Relaxed surfaces of Y3OAs2 (P4/nmm)

Miller indices refer to the conventional cell with roughly a = 4.2 Å, c = 14.6 Å. A slab's termination, or an adsorbate's site, needn't be the most stable one. Unless it was free, the lattice is the bulk crystal's, which may come from another functional.

A (110) slab (32 As, 16 O and 48 Y atoms), relaxed in r2SCAN:
96
Lattice="12.0426 0 0 0 14.3454 0 0 0 27.3426" pbc="T T F"
Y 1.751 13.754 7.594
Y 10.292 13.754 7.594
O 2.808 0.76 8.905
O 9.234 0.76 8.905
O 0 13.636 9.017
O 6.021 13.426 9.111
As 6.021 2.668 9.22
As 3.001 5.78 9.24
As 9.042 5.78 9.24
As 6.021 8.515 9.185
As 2.949 11.685 9.174
As 9.093 11.685 9.174
As 0 8.544 9.265
As 0 2.723 9.371
Y 2.978 3.032 9.395
Y 9.065 3.032 9.395
Y 6.021 11.294 9.373
Y 0 5.701 9.513
Y 6.021 5.677 9.451
Y 2.997 8.59 9.47
Y 9.046 8.59 9.47
Y 0 11.278 9.497
Y 4.475 0.004 10.201
Y 7.567 0.004 10.201
Y 1.459 0.139 10.639
Y 10.584 0.139 10.639
O 6.021 0.6 11.898
Y 6.021 2.936 12.094
O 3.009 13.711 12.06
O 9.034 13.711 12.06
As 3.005 2.576 12.21
As 9.037 2.576 12.21
Y 3.016 5.717 12.227
As 6.021 5.742 12.233
Y 9.027 5.717 12.227
Y 0 8.645 12.245
As 3.007 8.591 12.246
Y 6.021 8.614 12.18
As 9.036 8.591 12.246
Y 3.021 11.407 12.175
Y 9.022 11.407 12.175
As 6.021 11.7 12.173
O 0 0.69 12.279
Y 0 3.004 12.298
As 0 5.796 12.291
As 0 11.828 12.287
Y 4.516 0.054 13.538
Y 7.527 0.054 13.538
Y 1.506 14.292 13.805
Y 10.537 14.292 13.805
Y 6.021 11.342 15.045
As 6.021 2.518 15.056
Y 6.021 5.7 15.098
As 3.014 5.755 15.096
As 9.028 5.755 15.096
As 6.021 8.549 15.052
As 0 8.603 15.11
Y 3.006 8.629 15.116
Y 9.037 8.629 15.116
As 3.016 11.77 15.133
As 9.027 11.77 15.133
O 6.021 13.655 15.064
As 0 2.646 15.169
Y 3 2.939 15.167
Y 9.042 2.939 15.167
Y 0 5.732 15.162
Y 0 11.41 15.249
O 3.013 0.634 15.282
O 9.03 0.634 15.282
O 0 13.745 15.444
Y 4.562 14.206 16.704
Y 7.48 14.206 16.704
Y 1.546 14.341 17.142
Y 10.497 14.341 17.142
Y 6.021 3.067 17.845
Y 6.021 8.644 17.829
Y 3.024 5.755 17.872
Y 9.018 5.755 17.872
Y 0 8.669 17.892
Y 3.044 11.314 17.948
Y 8.999 11.314 17.948
Y 0 3.051 17.97
As 6.021 11.623 17.972
As 6.021 5.802 18.078
As 3.021 8.565 18.103
As 9.022 8.565 18.103
As 0 11.678 18.122
O 0 0.919 18.231
As 3.072 2.66 18.169
As 8.971 2.66 18.169
As 0 5.831 18.157
O 6.021 0.71 18.326
O 3.213 13.586 18.438
O 8.829 13.586 18.438
Y 4.271 0.592 19.748
Y 7.772 0.592 19.748

A (110) slab (16 As, 8 O and 24 Y atoms), relaxed in r2SCAN with the first 24 atoms held:
48
Lattice="6.0213 0 0 0 14.3454 0 0 0 25.8373" pbc="T T F"
O 3.011 0.721 10.661
As 0 2.58 10.661
Y 3.011 3.015 10.661
Y 0 5.718 10.661
As 3.011 5.784 10.661
As 0 8.561 10.661
Y 3.011 8.627 10.661
Y 0 11.331 10.661
As 3.011 11.766 10.661
O 0 13.624 10.661
Y 1.505 0 12.166
Y 4.516 0 12.166
O 0 0.721 13.671
As 3.011 2.58 13.671
Y 0 3.015 13.671
Y 3.011 5.718 13.671
As 0 5.784 13.671
Y 0 8.627 13.671
As 3.011 8.561 13.671
Y 3.011 11.331 13.671
As 0 11.766 13.671
O 3.011 13.624 13.671
Y 1.505 0 15.177
Y 4.516 0 15.177
O 0.001 0.882 7.687
As 0.001 5.812 7.703
As 3.012 8.533 7.703
O 3.011 13.463 7.687
As 3.012 2.746 7.831
Y 0.001 3.006 7.824
Y 3.012 11.339 7.824
As 0.001 11.599 7.831
Y 3.012 5.689 7.877
Y 0.001 8.656 7.877
Y 1.506 0 8.849
Y 4.516 0 8.849
Y 0.001 5.765 16.437
Y 3.011 8.58 16.437
Y 3.011 2.957 16.526
Y 0 11.389 16.526
As 0.001 2.754 16.575
As 3.011 11.591 16.575
O 3.009 0.653 16.719
As 3.011 5.749 16.653
As 0.001 8.596 16.653
O 6.02 13.692 16.719
Y 0 0.669 18.422
Y 3.011 13.677 18.422

A (210) slab (24 As, 12 O and 36 Y atoms), relaxed in r2SCAN:
72
Lattice="9.5205 0 0 0 14.3454 0 0 0 25.7726" pbc="T T F"
Y 1.971 0.547 7.436
O 6.701 0.864 7.731
As 7.299 5.803 7.764
As 7.285 11.591 7.84
Y 7.175 3.006 7.991
Y 5.172 13.721 8.027
Y 7.459 8.621 8.084
O 0.637 13.611 8.475
As 0.436 2.657 8.647
As 0.615 8.572 8.74
Y 0.432 5.724 8.942
Y 0.494 11.353 8.863
Y 8.075 14.276 9.113
O 3.257 0.719 9.25
As 3.275 5.779 9.614
As 3.364 11.713 9.659
Y 3.232 3.017 9.788
Y 3.257 8.626 9.875
O 6.181 13.682 10.276
Y 6.138 5.714 10.486
Y 6.204 11.36 10.538
Y 1.432 14.266 10.487
As 6.103 2.666 10.59
As 6.17 8.57 10.56
Y 4.311 0.058 11.289
O 9.028 0.621 11.336
Y 8.98 2.937 11.477
As 9.086 11.789 11.526
As 9.015 5.754 11.557
Y 9.093 8.626 11.567
Y 7.155 14.281 12.304
As 2.306 2.544 12.428
Y 2.35 5.711 12.421
Y 2.425 11.397 12.449
As 2.386 8.582 12.509
O 2.42 13.716 12.455
O 5.196 0.63 13.318
Y 5.191 2.949 13.323
As 5.23 5.764 13.263
As 5.31 11.801 13.345
Y 5.266 8.635 13.351
Y 0.462 0.064 13.468
As 8.051 2.556 14.247
Y 8.044 5.719 14.205
As 8.122 8.591 14.216
Y 8.157 11.409 14.295
O 8.108 13.725 14.436
Y 3.306 14.287 14.484
Y 1.412 2.986 15.235
As 1.446 5.775 15.213
As 1.513 11.679 15.182
Y 6.185 0.08 15.286
Y 1.478 8.631 15.287
O 1.435 0.664 15.497
Y 4.36 5.72 15.898
Y 4.385 11.329 15.984
As 4.252 2.632 16.113
As 4.342 8.566 16.159
O 4.359 13.626 16.523
Y 9.062 0.069 16.66
Y 7.184 8.621 16.831
Y 7.122 2.992 16.909
As 7.002 5.773 17.033
As 7.181 11.688 17.125
O 6.98 0.734 17.298
Y 2.444 0.624 17.745
Y 0.158 5.725 17.688
Y 0.441 11.339 17.782
As 0.332 2.754 17.932
As 0.318 8.542 18.009
O 0.915 13.482 18.042
Y 5.645 13.798 18.336

A (001) slab (4 As, 2 O and 6 Y atoms), relaxed in r2SCAN:
12
Lattice="4.2577 0 0 0 4.2577 0 0 0 26.8678" pbc="T T F"
As 1.064 1.064 7.594
Y 3.193 3.193 7.892
Y 1.064 1.064 10.422
As 3.193 3.193 10.864
O 1.064 1.064 12.713
Y 3.193 1.064 13.434
Y 1.064 3.193 13.434
O 3.193 3.193 14.155
As 1.064 1.064 16.004
Y 3.193 3.193 16.445
Y 1.064 1.064 18.976
As 3.193 3.193 19.274

A (111) slab (16 As, 8 O and 24 Y atoms), relaxed in r2SCAN:
48
Lattice="6.0213 0 0 3.0107 14.6579 0 0 0 26.7895" pbc="T T F"
O 6.021 0.537 7.578
As 3.011 2.275 8.21
Y 6.021 2.628 8.272
As 6.021 5.368 8.771
Y 4.516 14.289 8.754
Y 7.527 14.289 8.754
Y 3.011 5.219 8.991
As 3.011 8.061 9.329
Y 6.021 8.088 9.583
As 6.021 11.204 9.901
O 3.011 13.058 10.045
Y 3.011 10.723 10.058
O 6.021 14.426 10.501
As 6.021 1.557 10.987
Y 3.011 1.976 11.121
As 3.011 4.711 11.724
Y 6.021 4.663 11.673
Y 4.517 13.374 11.822
Y 7.526 13.374 11.822
Y 3.011 7.523 12.266
As 6.021 7.466 12.296
Y 6.021 10.217 12.837
As 3.011 10.606 12.883
O 6.021 12.482 13.282
O 3.011 13.742 13.508
As 3.011 0.96 13.907
Y 6.021 1.349 13.952
Y 3.011 4.043 14.524
As 6.021 4.101 14.494
Y 4.515 12.85 14.968
Y 7.527 12.85 14.968
As 3.011 6.855 15.066
Y 6.021 6.903 15.117
Y 3.011 9.59 15.668
As 6.021 10.009 15.803
O 3.011 11.798 16.288
Y 3.011 0.843 16.731
O 6.021 13.166 16.744
As 6.021 0.362 16.888
Y 6.021 3.478 17.206
As 3.011 3.505 17.461
Y 3.011 6.347 17.798
As 6.021 6.198 18.018
Y 4.516 11.935 18.036
Y 7.526 11.935 18.036
Y 6.021 8.938 18.518
As 3.011 9.291 18.579
O 6.021 11.029 19.212
